Relaxed surfaces of La3IrO7 (Cmcm)

Miller indices refer to the conventional cell with roughly a = 11.2 Å, b = 7.4 Å, c = 7.6 Å. A slab's termination, or an adsorbate's site, needn't be the most stable one. Unless it was free, the lattice is the bulk crystal's, which may come from another functional.

A (101) slab (12 Ir, 36 La and 84 O atoms), relaxed in r2SCAN with the first 48 atoms held:
132
Lattice="14.8969 0 0 -7.4481 13.5905 0 0 0 25.0972" pbc="T T F"
O -0.661 1.469 10.972
O 6.787 1.469 10.972
O -3.063 8.265 10.972
O 4.386 8.265 10.972
O 2.381 6.213 11.498
O 9.829 6.213 11.498
O -6.107 13.007 11.497
O 1.341 13.007 11.497
O 3.955 2.682 11.792
O 11.403 2.682 11.792
O -0.23 9.477 11.792
O 7.219 9.477 11.792
O -2.383 5.855 12.025
O 5.065 5.855 12.025
O -1.343 12.652 12.026
O 6.105 12.652 12.026
La -1.376 3.53 12.365
La 6.073 3.53 12.365
La -2.348 10.325 12.365
La 5.1 10.325 12.365
Ir 0 0.404 12.549
La 3.724 0.404 12.549
Ir 7.449 0.404 12.549
La 11.173 0.404 12.549
Ir -3.724 7.199 12.549
La 0 7.199 12.549
Ir 3.725 7.199 12.549
La 7.449 7.199 12.549
La 2.349 4.074 12.732
La 9.798 4.074 12.732
La 1.376 10.869 12.732
La 8.825 10.869 12.732
O 1.344 1.746 13.072
O 8.792 1.746 13.072
O 2.384 8.544 13.073
O 9.832 8.544 13.073
O 0.23 4.921 13.305
O 7.679 4.921 13.305
O -3.954 11.717 13.306
O 3.495 11.717 13.306
O 6.108 1.392 13.6
O 13.556 1.392 13.6
O -2.38 8.185 13.599
O 5.068 8.185 13.599
O 3.063 6.134 14.125
O 10.512 6.134 14.125
O -6.787 12.93 14.125
O 0.662 12.93 14.125
O 0.442 3.753 8.026
O 7.891 3.753 8.026
O 5.995 1.653 8.503
O 13.444 1.653 8.503
O -2.241 8.374 8.566
O 5.208 8.374 8.566
O 0.168 11.579 8.738
O 7.616 11.579 8.738
O 3.515 4.777 8.777
O 10.964 4.777 8.777
O 2.319 8.199 8.755
O 9.767 8.199 8.755
O 1.309 1.272 8.984
O 8.758 1.272 8.984
La 1.469 5.601 9.236
La 8.917 5.601 9.236
Ir -0.007 2.584 9.379
La 3.884 2.592 9.416
Ir 7.442 2.584 9.379
La 11.333 2.592 9.416
La -0.139 9.363 9.403
La 7.31 9.363 9.403
La -5.293 12.54 9.361
La 2.155 12.54 9.361
Ir -3.788 9.261 9.466
Ir 3.66 9.261 9.466
La -2.347 6.219 9.631
La 5.101 6.219 9.631
La -1.338 13.085 9.668
La 6.111 13.085 9.668
O -2.523 10.726 9.869
O 4.925 10.726 9.869
O -1.433 3.89 9.956
O 6.015 3.89 9.955
O 3.931 0.236 10.107
O 11.38 0.236 10.107
O -0.174 7.008 10.117
O 7.275 7.008 10.117
O -5.19 10.381 10.389
O 2.258 10.382 10.389
O 1.27 3.592 10.536
O 8.718 3.592 10.536
O -1.269 10.807 14.561
O 6.179 10.807 14.561
O 5.191 4.017 14.708
O 12.639 4.017 14.708
O 3.518 0.572 14.99
O 10.966 0.572 14.99
O 0.174 7.391 14.98
O 7.623 7.391 14.98
O 1.434 10.508 15.142
O 8.883 10.508 15.142
O 2.524 3.673 15.228
O 9.972 3.673 15.228
La 1.339 1.314 15.429
La 8.787 1.314 15.429
La 2.348 8.18 15.466
La 9.796 8.18 15.466
Ir 3.789 5.138 15.632
Ir 11.237 5.138 15.632
La 5.294 1.859 15.737
La 12.742 1.859 15.737
La 0.139 5.036 15.694
La 7.588 5.036 15.694
La -3.884 11.806 15.681
Ir 0.007 11.814 15.718
La 3.565 11.806 15.681
Ir 7.456 11.814 15.718
La -1.468 8.798 15.861
La 5.98 8.798 15.861
O -1.308 13.127 16.114
O 6.14 13.127 16.114
O -2.318 6.2 16.342
O 5.13 6.2 16.342
O -3.515 9.621 16.32
O 3.934 9.621 16.32
O -0.167 2.82 16.359
O 7.282 2.82 16.359
O 2.241 6.025 16.532
O 9.69 6.025 16.532
O -5.995 12.746 16.594
O 1.454 12.746 16.594
O -0.442 10.646 17.071
O 7.007 10.646 17.071

A (101) slab (12 Ir, 36 La and 84 O atoms), relaxed in r2SCAN with the first 70 atoms held:
132
Lattice="14.8969 0 0 -7.4481 13.5905 0 0 0 25.0972" pbc="T T F"
O 0.442 3.753 6.776
O 7.891 3.753 6.776
O 5.995 1.653 7.253
O 13.444 1.653 7.253
O -2.241 8.374 7.316
O 5.208 8.374 7.316
O 3.515 4.777 7.527
O 10.964 4.777 7.527
O 2.319 8.199 7.505
O 9.767 8.199 7.505
O 0.168 11.579 7.488
O 7.616 11.579 7.488
O 1.309 1.272 7.734
O 8.758 1.272 7.734
La 1.469 5.601 7.986
La 8.917 5.601 7.986
Ir -0.007 2.584 8.129
Ir 7.442 2.584 8.129
La -5.293 12.54 8.111
La 2.155 12.54 8.111
La 3.884 2.592 8.166
La 11.333 2.592 8.166
Ir -3.788 9.261 8.216
Ir 3.66 9.261 8.216
La -0.139 9.363 8.153
La 7.31 9.363 8.153
La -2.347 6.219 8.381
La 5.101 6.219 8.381
La -1.338 13.085 8.418
La 6.111 13.085 8.418
O -2.523 10.726 8.619
O 4.925 10.726 8.619
O -1.433 3.89 8.706
O 6.015 3.89 8.705
O 3.931 0.236 8.857
O 11.38 0.236 8.857
O -0.174 7.008 8.867
O 7.275 7.008 8.867
O -5.19 10.381 9.139
O 2.258 10.382 9.139
O 1.27 3.592 9.286
O 8.718 3.592 9.286
O -0.661 1.469 9.722
O 6.787 1.469 9.722
O -3.063 8.265 9.722
O 4.386 8.265 9.722
O 2.381 6.213 10.248
O 9.829 6.213 10.248
O -6.107 13.007 10.247
O 1.341 13.007 10.247
O 3.955 2.682 10.542
O 11.403 2.682 10.542
O -0.23 9.477 10.542
O 7.219 9.477 10.542
O -2.383 5.855 10.775
O 5.065 5.855 10.775
O -1.343 12.652 10.776
O 6.105 12.652 10.776
La -1.376 3.53 11.115
La 6.073 3.53 11.115
La -2.348 10.325 11.115
La 5.1 10.325 11.115
Ir 0 0.404 11.299
La 3.724 0.404 11.299
Ir 7.449 0.404 11.299
La 11.173 0.404 11.299
Ir -3.724 7.199 11.299
La 0 7.199 11.299
Ir 3.725 7.199 11.299
La 7.449 7.199 11.299
La 2.337 4.04 11.477
La 9.785 4.04 11.477
La 1.34 10.872 11.513
La 8.789 10.872 11.513
O 1.402 1.745 11.84
O 8.85 1.745 11.84
O 2.33 8.538 11.805
O 9.778 8.538 11.805
O -3.941 11.725 12.12
O 3.507 11.725 12.12
O 0.267 4.931 12.163
O 7.716 4.931 12.163
O 6.048 1.393 12.359
O 13.497 1.393 12.359
O -2.35 8.179 12.377
O 5.098 8.179 12.377
O 3.034 6.133 12.831
O 10.482 6.133 12.831
O -6.767 12.901 12.883
O 0.682 12.901 12.883
O -1.231 10.799 13.298
O 6.217 10.799 13.298
O 5.16 4.024 13.411
O 12.608 4.024 13.411
O 0.184 7.411 13.742
O 7.632 7.411 13.742
O 3.502 0.583 13.764
O 10.95 0.583 13.764
O 1.432 10.509 13.925
O 8.88 10.509 13.925
O 2.526 3.681 14.001
O 9.974 3.681 14.001
La 1.319 1.309 14.19
La 8.768 1.309 14.19
La 2.36 8.19 14.2
La 9.808 8.19 14.2
Ir 3.784 5.157 14.353
Ir 11.233 5.157 14.353
La 5.26 1.892 14.49
La 12.709 1.892 14.49
La 0.157 5.054 14.478
La 7.606 5.054 14.478
La -3.891 11.821 14.46
Ir 0.002 11.817 14.485
La 3.557 11.821 14.46
Ir 7.451 11.817 14.485
La -1.458 8.802 14.622
La 5.99 8.802 14.622
O -1.305 13.141 14.851
O 6.144 13.141 14.851
O -0.188 2.823 15.109
O 7.261 2.823 15.109
O -2.315 6.199 15.072
O 5.133 6.199 15.072
O -3.506 9.628 15.07
O 3.943 9.628 15.07
O 2.26 6.05 15.28
O 9.708 6.05 15.28
O -6.012 12.753 15.371
O 1.437 12.753 15.371
O -0.47 10.669 15.843
O 6.978 10.669 15.843

A (101) slab with H added as an adsorbate (1 H, 12 Ir, 36 La and 84 O atoms, net moment 1 μB), relaxed in r2SCAN with the first 70 atoms held:
133
Lattice="14.8969 0 0 -7.4481 13.5905 0 0 0 25.0972" pbc="T T F"
O 0.442 3.753 6.776
O 7.891 3.753 6.776
O 5.995 1.653 7.253
O 13.444 1.653 7.253
O -2.241 8.374 7.316
O 5.208 8.374 7.316
O 3.515 4.777 7.527
O 10.964 4.777 7.527
O 2.319 8.199 7.505
O 9.767 8.199 7.505
O 0.168 11.579 7.488
O 7.616 11.579 7.488
O 1.309 1.272 7.734
O 8.758 1.272 7.734
La 1.469 5.601 7.986
La 8.917 5.601 7.986
Ir -0.007 2.584 8.129
Ir 7.442 2.584 8.129
La -5.293 12.54 8.111
La 2.155 12.54 8.111
La 3.884 2.592 8.166
La 11.333 2.592 8.166
Ir -3.788 9.261 8.216
Ir 3.66 9.261 8.216
La -0.139 9.363 8.153
La 7.31 9.363 8.153
La -2.347 6.219 8.381
La 5.101 6.219 8.381
La -1.338 13.085 8.418
La 6.111 13.085 8.418
O -2.523 10.726 8.619
O 4.925 10.726 8.619
O -1.433 3.89 8.706
O 6.015 3.89 8.705
O 3.931 0.236 8.857
O 11.38 0.236 8.857
O -0.174 7.008 8.867
O 7.275 7.008 8.867
O -5.19 10.381 9.139
O 2.258 10.382 9.139
O 1.27 3.592 9.286
O 8.718 3.592 9.286
O -0.661 1.469 9.722
O 6.787 1.469 9.722
O -3.063 8.265 9.722
O 4.386 8.265 9.722
O 2.381 6.213 10.248
O 9.829 6.213 10.248
O -6.107 13.007 10.247
O 1.341 13.007 10.247
O 3.955 2.682 10.542
O 11.403 2.682 10.542
O -0.23 9.477 10.542
O 7.219 9.477 10.542
O -2.383 5.855 10.775
O 5.065 5.855 10.775
O -1.343 12.652 10.776
O 6.105 12.652 10.776
La -1.376 3.53 11.115
La 6.073 3.53 11.115
La -2.348 10.325 11.115
La 5.1 10.325 11.115
Ir 0 0.404 11.299
La 3.724 0.404 11.299
Ir 7.449 0.404 11.299
La 11.173 0.404 11.299
Ir -3.724 7.199 11.299
La 0 7.199 11.299
Ir 3.725 7.199 11.299
La 7.449 7.199 11.299
La 2.335 4.038 11.474
La 9.785 4.03 11.49
La 1.389 10.849 11.487
La 8.777 10.877 11.507
O 1.419 1.73 11.85
O 2.327 8.537 11.806
O 9.777 8.531 11.807
O 8.842 1.735 11.872
O -3.984 11.719 12.064
O 0.277 4.927 12.153
O 7.725 4.935 12.152
O 3.514 11.709 12.153
O 6.019 1.394 12.333
O 13.505 1.398 12.354
O -2.348 8.195 12.389
O 5.104 8.174 12.366
O 3.036 6.131 12.83
O 10.495 6.11 12.831
O 0.723 12.857 12.827
O -6.788 12.909 12.9
O 6.191 10.798 13.304
O 12.643 4.046 13.394
O 5.217 4.075 13.429
O -1.596 10.985 13.469
O 10.99 0.621 13.726
O 0.137 7.359 13.748
O 7.622 7.411 13.749
O 3.545 0.531 13.804
O 0.97 10.266 13.87
O 8.879 10.512 13.927
O 2.598 3.648 13.998
O 10.002 3.691 14.009
La 8.774 1.222 14.239
La 1.361 1.297 14.202
La 2.309 8.179 14.193
La 9.81 8.171 14.207
Ir 3.793 5.168 14.354
Ir 11.252 5.161 14.373
La -3.868 11.75 14.418
Ir -0.003 11.883 14.409
La 5.276 1.935 14.482
La 12.716 1.938 14.48
La 7.623 5.039 14.47
La 0.122 5.051 14.475
Ir 7.445 11.807 14.493
La 3.819 11.904 14.483
La 5.951 8.764 14.616
La -1.413 8.905 14.572
O 6.086 13.115 14.862
O -0.984 13.405 14.898
O 3.885 9.645 15.008
O -0.158 2.8 15.1
O 7.296 2.83 15.095
O 5.108 6.243 15.087
O -3.511 9.558 15.12
O -2.283 6.088 15.178
O 2.246 6.035 15.267
O 9.726 6.046 15.297
O 1.653 12.602 15.26
O -6.055 12.743 15.393
O 6.939 10.648 15.833
O -0.59 10.84 16.042
H 0.07 11.039 16.716

A (101) slab (12 Ir, 36 La and 84 O atoms), relaxed in r2SCAN with the first 70 atoms held:
132
Lattice="14.8969 0 0 -7.4481 13.5905 0 0 0 25.0972" pbc="T T F"
O 0.442 3.753 6.776
O 7.891 3.753 6.776
O 5.995 1.653 7.253
O 13.444 1.653 7.253
O -2.241 8.374 7.316
O 5.208 8.374 7.316
O 3.515 4.777 7.527
O 10.964 4.777 7.527
O 2.319 8.199 7.505
O 9.767 8.199 7.505
O 0.168 11.579 7.488
O 7.616 11.579 7.488
O 1.309 1.272 7.734
O 8.758 1.272 7.734
La 1.469 5.601 7.986
La 8.917 5.601 7.986
Ir -0.007 2.584 8.129
Ir 7.442 2.584 8.129
La -5.293 12.54 8.111
La 2.155 12.54 8.111
La 3.884 2.592 8.166
La 11.333 2.592 8.166
Ir -3.788 9.261 8.216
Ir 3.66 9.261 8.216
La -0.139 9.363 8.153
La 7.31 9.363 8.153
La -2.347 6.219 8.381
La 5.101 6.219 8.381
La -1.338 13.085 8.418
La 6.111 13.085 8.418
O -2.523 10.726 8.619
O 4.925 10.726 8.619
O -1.433 3.89 8.706
O 6.015 3.89 8.705
O 3.931 0.236 8.857
O 11.38 0.236 8.857
O -0.174 7.008 8.867
O 7.275 7.008 8.867
O -5.19 10.381 9.139
O 2.258 10.382 9.139
O 1.27 3.592 9.286
O 8.718 3.592 9.286
O -0.661 1.469 9.722
O 6.787 1.469 9.722
O -3.063 8.265 9.722
O 4.386 8.265 9.722
O 2.381 6.213 10.248
O 9.829 6.213 10.248
O -6.107 13.007 10.247
O 1.341 13.007 10.247
O 3.955 2.682 10.542
O 11.403 2.682 10.542
O -0.23 9.477 10.542
O 7.219 9.477 10.542
O -2.383 5.855 10.775
O 5.065 5.855 10.775
O -1.343 12.652 10.776
O 6.105 12.652 10.776
La -1.376 3.53 11.115
La 6.073 3.53 11.115
La -2.348 10.325 11.115
La 5.1 10.325 11.115
Ir 0 0.404 11.299
La 3.724 0.404 11.299
Ir 7.449 0.404 11.299
La 11.173 0.404 11.299
Ir -3.724 7.199 11.299
La 0 7.199 11.299
Ir 3.725 7.199 11.299
La 7.449 7.199 11.299
La 2.335 4.042 11.473
La 9.806 4.036 11.496
La 1.381 10.859 11.499
La 8.785 10.871 11.498
O 1.423 1.732 11.845
O 2.326 8.535 11.807
O 9.774 8.531 11.802
O 8.856 1.728 11.868
O -3.981 11.713 12.078
O 0.281 4.933 12.17
O 7.721 4.938 12.15
O 3.522 11.713 12.165
O 6.025 1.396 12.336
O 13.502 1.389 12.353
O -2.349 8.209 12.399
O 5.108 8.174 12.368
O 3.031 6.146 12.841
O 10.498 6.097 12.84
O 0.678 12.834 12.831
O -6.785 12.896 12.892
O 12.475 3.985 13.251
O 6.164 10.816 13.319
O 5.193 4.061 13.42
O -1.553 11.065 13.453
O 3.533 0.537 13.8
O 10.976 0.616 13.759
O 0.123 7.34 13.799
O 7.645 7.417 13.751
O 0.942 10.226 13.853
O 8.865 10.504 13.932
O 2.567 3.694 14.004
O 9.893 3.737 14.022
La 8.739 1.219 14.21
La 1.338 1.294 14.188
La 2.306 8.214 14.199
La 9.838 8.167 14.195
Ir 3.823 5.186 14.345
Ir 11.236 5.125 14.384
La -3.892 11.763 14.429
La 5.275 1.92 14.496
La 12.689 1.988 14.47
La 7.653 5.039 14.475
La 0.254 5.053 14.51
Ir 7.448 11.812 14.493
Ir -0.016 11.861 14.494
La 3.919 11.907 14.469
La 5.969 8.753 14.615
La -1.364 8.975 14.572
O 6.11 13.143 14.858
O -0.967 13.45 14.91
O 3.909 9.658 14.993
O -0.168 2.811 15.059
O 7.289 2.829 15.083
O 5.158 6.227 15.085
O -3.486 9.575 15.095
O 1.616 12.542 15.23
O 2.306 6.078 15.292
O 9.76 6.066 15.331
O -2.262 5.705 15.355
O -6.046 12.742 15.392
O 6.92 10.668 15.836
O -0.605 10.887 15.933

A (101) slab (12 Ir, 36 La and 84 O atoms), relaxed in HSE06+D4 with the first 70 atoms held:
132
Lattice="14.8969 0 0 -7.4481 13.5905 0 0 0 25.0972" pbc="T T F"
O 0.442 3.753 6.776
O 7.891 3.753 6.776
O 5.995 1.653 7.253
O 13.444 1.653 7.253
O -2.241 8.374 7.316
O 5.208 8.374 7.316
O 3.515 4.777 7.527
O 10.964 4.777 7.527
O 2.319 8.199 7.505
O 9.767 8.199 7.505
O 0.168 11.579 7.488
O 7.616 11.579 7.488
O 1.309 1.272 7.734
O 8.758 1.272 7.734
La 1.469 5.601 7.986
La 8.917 5.601 7.986
Ir -0.007 2.584 8.129
Ir 7.442 2.584 8.129
La -5.293 12.54 8.111
La 2.155 12.54 8.111
La 3.884 2.592 8.166
La 11.333 2.592 8.166
Ir -3.788 9.261 8.216
Ir 3.66 9.261 8.216
La -0.139 9.363 8.153
La 7.31 9.363 8.153
La -2.347 6.219 8.381
La 5.101 6.219 8.381
La -1.338 13.085 8.418
La 6.111 13.085 8.418
O -2.523 10.726 8.619
O 4.925 10.726 8.619
O -1.433 3.89 8.706
O 6.015 3.89 8.705
O 3.931 0.236 8.857
O 11.38 0.236 8.857
O -0.174 7.008 8.867
O 7.275 7.008 8.867
O -5.19 10.381 9.139
O 2.258 10.382 9.139
O 1.27 3.592 9.286
O 8.718 3.592 9.286
O -0.661 1.469 9.722
O 6.787 1.469 9.722
O -3.063 8.265 9.722
O 4.386 8.265 9.722
O 2.381 6.213 10.248
O 9.829 6.213 10.248
O -6.107 13.007 10.247
O 1.341 13.007 10.247
O 3.955 2.682 10.542
O 11.403 2.682 10.542
O -0.23 9.477 10.542
O 7.219 9.477 10.542
O -2.383 5.855 10.775
O 5.065 5.855 10.775
O -1.343 12.652 10.776
O 6.105 12.652 10.776
La -1.376 3.53 11.115
La 6.073 3.53 11.115
La -2.348 10.325 11.115
La 5.1 10.325 11.115
Ir 0 0.404 11.299
La 3.724 0.404 11.299
Ir 7.449 0.404 11.299
La 11.173 0.404 11.299
Ir -3.724 7.199 11.299
La 0 7.199 11.299
Ir 3.725 7.199 11.299
La 7.449 7.199 11.299
La 2.335 4.042 11.445
La 9.784 4.042 11.445
La 1.339 10.872 11.481
La 8.787 10.872 11.481
O 1.409 1.736 11.829
O 8.857 1.736 11.829
O 2.317 8.52 11.805
O 9.765 8.52 11.805
O 0.263 4.922 12.136
O 7.712 4.922 12.136
O -3.946 11.719 12.091
O 3.502 11.719 12.091
O 6.05 1.394 12.334
O 13.499 1.394 12.334
O -2.355 8.195 12.355
O 5.094 8.195 12.355
O 3.018 6.116 12.818
O 10.467 6.116 12.818
O -6.76 12.888 12.859
O 0.688 12.888 12.859
O -1.198 10.784 13.246
O 6.25 10.784 13.246
O 5.126 3.994 13.388
O 12.575 3.994 13.388
O 3.514 0.576 13.742
O 10.963 0.576 13.742
O 0.169 7.398 13.72
O 7.617 7.398 13.72
O 1.434 10.515 13.878
O 8.882 10.515 13.878
O 2.508 3.705 13.955
O 9.957 3.705 13.955
La 1.339 1.297 14.142
La 8.788 1.297 14.142
La 2.337 8.188 14.154
La 9.786 8.188 14.154
Ir 3.775 5.154 14.299
Ir 11.224 5.154 14.299
La 5.293 1.867 14.436
La 12.741 1.867 14.436
La 0.206 5.033 14.428
La 7.655 5.033 14.428
La -3.952 11.802 14.41
Ir 0.003 11.807 14.439
La 3.496 11.802 14.41
Ir 7.452 11.808 14.439
La -1.476 8.806 14.544
La 5.972 8.806 14.544
O -1.279 13.115 14.798
O 6.169 13.115 14.798
O -0.166 2.807 15.04
O 7.282 2.807 15.04
O -2.332 6.155 15.021
O 5.116 6.155 15.021
O -3.516 9.618 14.996
O 3.932 9.618 14.996
O 2.27 6.048 15.228
O 9.718 6.048 15.228
O -6.021 12.739 15.321
O 1.428 12.739 15.322
O -0.461 10.664 15.774
O 6.987 10.664 15.774

A (101) slab with H added as an adsorbate (1 H, 12 Ir, 36 La and 84 O atoms, net moment 3 μB), relaxed in HSE06+D4 with the first 70 atoms held:
133
Lattice="14.8969 0 0 -7.4481 13.5905 0 0 0 25.0972" pbc="T T F"
O 0.442 3.753 6.776
O 7.891 3.753 6.776
O 5.995 1.653 7.253
O 13.444 1.653 7.253
O -2.241 8.374 7.316
O 5.208 8.374 7.316
O 3.515 4.777 7.527
O 10.964 4.777 7.527
O 2.319 8.199 7.505
O 9.767 8.199 7.505
O 0.168 11.579 7.488
O 7.616 11.579 7.488
O 1.309 1.272 7.734
O 8.758 1.272 7.734
La 1.469 5.601 7.986
La 8.917 5.601 7.986
Ir -0.007 2.584 8.129
Ir 7.442 2.584 8.129
La -5.293 12.54 8.111
La 2.155 12.54 8.111
La 3.884 2.592 8.166
La 11.333 2.592 8.166
Ir -3.788 9.261 8.216
Ir 3.66 9.261 8.216
La -0.139 9.363 8.153
La 7.31 9.363 8.153
La -2.347 6.219 8.381
La 5.101 6.219 8.381
La -1.338 13.085 8.418
La 6.111 13.085 8.418
O -2.523 10.726 8.619
O 4.925 10.726 8.619
O -1.433 3.89 8.706
O 6.015 3.89 8.705
O 3.931 0.236 8.857
O 11.38 0.236 8.857
O -0.174 7.008 8.867
O 7.275 7.008 8.867
O -5.19 10.381 9.139
O 2.258 10.382 9.139
O 1.27 3.592 9.286
O 8.718 3.592 9.286
O -0.661 1.469 9.722
O 6.787 1.469 9.722
O -3.063 8.265 9.722
O 4.386 8.265 9.722
O 2.381 6.213 10.248
O 9.829 6.213 10.248
O -6.107 13.007 10.247
O 1.341 13.007 10.247
O 3.955 2.682 10.542
O 11.403 2.682 10.542
O -0.23 9.477 10.542
O 7.219 9.477 10.542
O -2.383 5.855 10.775
O 5.065 5.855 10.775
O -1.343 12.652 10.776
O 6.105 12.652 10.776
La -1.376 3.53 11.115
La 6.073 3.53 11.115
La -2.348 10.325 11.115
La 5.1 10.325 11.115
Ir 0 0.404 11.299
La 3.724 0.404 11.299
Ir 7.449 0.404 11.299
La 11.173 0.404 11.299
Ir -3.724 7.199 11.299
La 0 7.199 11.299
Ir 3.725 7.199 11.299
La 7.449 7.199 11.299
La 2.326 4.038 11.426
La 9.851 4.053 11.512
La 1.393 10.861 11.451
La 8.782 10.875 11.46
O 1.453 1.708 11.827
O 2.311 8.523 11.8
O 9.774 8.533 11.786
O 8.859 1.7 11.875
O -3.987 11.709 12.029
O 7.688 4.937 12.096
O 3.519 11.71 12.136
O 0.277 4.921 12.171
O 6.019 1.392 12.32
O 13.538 1.41 12.346
O -2.332 8.222 12.374
O 5.096 8.189 12.351
O 3.023 6.135 12.831
O 10.461 6.077 12.838
O 0.733 12.848 12.801
O -6.788 12.865 12.866
O 12.197 3.891 13.076
O 6.195 10.783 13.275
O -1.61 11.057 13.446
O 5.261 4.063 13.463
O 11.036 0.658 13.737
O 7.645 7.393 13.742
O 3.549 0.508 13.784
O 0.124 7.323 13.828
O 0.898 10.248 13.794
O 2.639 3.737 13.939
O 8.881 10.493 13.865
O 9.746 3.803 13.969
La 1.342 1.229 14.125
La 2.304 8.242 14.144
La 9.827 8.171 14.109
La 8.8 1.215 14.195
Ir 3.885 5.213 14.279
La 5.304 1.878 14.448
La 12.705 2.095 14.402
La 7.609 4.981 14.382
Ir 11.177 5.088 14.428
La -3.917 11.721 14.356
Ir 0.019 11.898 14.373
La 3.884 11.934 14.435
La 0.435 5.032 14.478
La -1.368 9.008 14.473
Ir 7.45 11.776 14.453
La 5.957 8.754 14.55
O 6.134 13.068 14.824
O -0.095 2.807 14.927
O 3.896 9.666 14.934
O -0.904 13.413 14.878
O 7.286 2.78 15.049
O 5.198 6.219 15.042
O -3.492 9.525 15.044
O 2.408 6.113 15.25
O 1.693 12.558 15.179
O -2.214 5.042 15.301
O 9.844 6.032 15.339
O -6.05 12.698 15.338
O 6.973 10.615 15.772
O -0.547 10.866 16.003
H 0.124 11.05 16.665

A (101) slab (12 Ir, 36 La and 84 O atoms), relaxed in r2SCAN with the first 48 atoms held:
132
Lattice="14.8969 0 0 -7.4481 13.5905 0 0 0 25.0972" pbc="T T F"
O -0.661 1.469 10.972
O 6.787 1.469 10.972
O -3.063 8.265 10.972
O 4.386 8.265 10.972
O 2.381 6.213 11.498
O 9.829 6.213 11.498
O -6.107 13.007 11.497
O 1.341 13.007 11.497
O 3.955 2.682 11.792
O 11.403 2.682 11.792
O -0.23 9.477 11.792
O 7.219 9.477 11.792
O -2.383 5.855 12.025
O 5.065 5.855 12.025
O -1.343 12.652 12.026
O 6.105 12.652 12.026
La -1.376 3.53 12.365
La 6.073 3.53 12.365
La -2.348 10.325 12.365
La 5.1 10.325 12.365
Ir 0 0.404 12.549
La 3.724 0.404 12.549
Ir 7.449 0.404 12.549
La 11.173 0.404 12.549
Ir -3.724 7.199 12.549
La 0 7.199 12.549
Ir 3.725 7.199 12.549
La 7.449 7.199 12.549
La 2.349 4.074 12.732
La 9.798 4.074 12.732
La 1.376 10.869 12.732
La 8.825 10.869 12.732
O 1.344 1.746 13.072
O 8.792 1.746 13.072
O 2.384 8.544 13.073
O 9.832 8.544 13.073
O 0.23 4.921 13.305
O 7.679 4.921 13.305
O -3.954 11.717 13.306
O 3.495 11.717 13.306
O 6.108 1.392 13.6
O 13.556 1.392 13.6
O -2.38 8.185 13.599
O 5.068 8.185 13.599
O 3.063 6.134 14.125
O 10.512 6.134 14.125
O -6.787 12.93 14.125
O 0.662 12.93 14.125
O 0.428 3.755 8.018
O 7.857 3.765 8.033
O 4.897 8.331 8.405
O 13.448 1.642 8.501
O 5.97 1.665 8.516
O -2.175 8.467 8.637
O 7.616 11.633 8.686
O 3.495 4.781 8.779
O 10.954 4.755 8.783
O 9.946 7.957 8.803
O 2.099 8.172 8.769
O 0.14 11.566 8.805
O 1.331 1.286 8.977
O 8.737 1.283 8.972
La 1.444 5.631 9.222
La 8.909 5.619 9.241
La 2.102 12.619 9.33
Ir -0.001 2.583 9.374
La 3.816 2.589 9.424
Ir 7.416 2.598 9.385
La 11.37 2.596 9.405
Ir 3.584 9.194 9.437
La -0.047 9.297 9.379
La 7.229 9.442 9.434
La -5.279 12.512 9.364
Ir -3.819 9.255 9.485
La -2.389 6.249 9.626
La 5.073 6.177 9.652
La -1.386 13.087 9.673
La 6.101 13.063 9.67
O 5.101 10.597 9.927
O -2.796 10.88 9.886
O -1.439 3.884 9.961
O 5.987 3.899 9.973
O 7.215 7.056 10.043
O 11.364 0.213 10.102
O 3.903 0.268 10.124
O -0.217 6.959 10.172
O -5.375 10.269 10.246
O 2.337 10.367 10.337
O 1.273 3.589 10.52
O 8.67 3.602 10.558
O -1.226 10.799 14.539
O 6.184 10.804 14.574
O 5.112 4.04 14.748
O -2.085 4.121 14.849
O 7.663 7.436 14.93
O 10.992 0.543 14.978
O 3.533 0.596 14.998
O 0.234 7.343 15.054
O 1.458 10.503 15.123
O 8.893 10.515 15.136
O 10.221 3.538 15.212
O 2.348 3.804 15.167
La 1.348 1.337 15.426
La 8.832 1.315 15.424
La 2.377 8.22 15.444
La 9.839 8.155 15.47
Ir 11.269 5.147 15.615
La 12.73 1.883 15.736
La 0.226 4.957 15.664
La 7.516 5.099 15.72
Ir 3.871 5.209 15.659
La -3.914 11.805 15.693
Ir 0.027 11.805 15.712
La 3.62 11.81 15.675
Ir 7.454 11.816 15.721
La 5.34 1.797 15.764
La -1.458 8.78 15.857
La 6.006 8.772 15.876
O -1.297 13.117 16.125
O 6.12 13.111 16.118
O 7.306 2.833 16.297
O -2.483 6.431 16.299
O -3.501 9.644 16.312
O 3.954 9.62 16.319
O -0.167 2.767 16.412
O 5.354 6.202 16.352
O 9.633 5.946 16.468
O 1.471 12.737 16.583
O -5.997 12.757 16.595
O 2.552 6.075 16.683
O -0.414 10.636 17.065
O 7.025 10.641 17.076
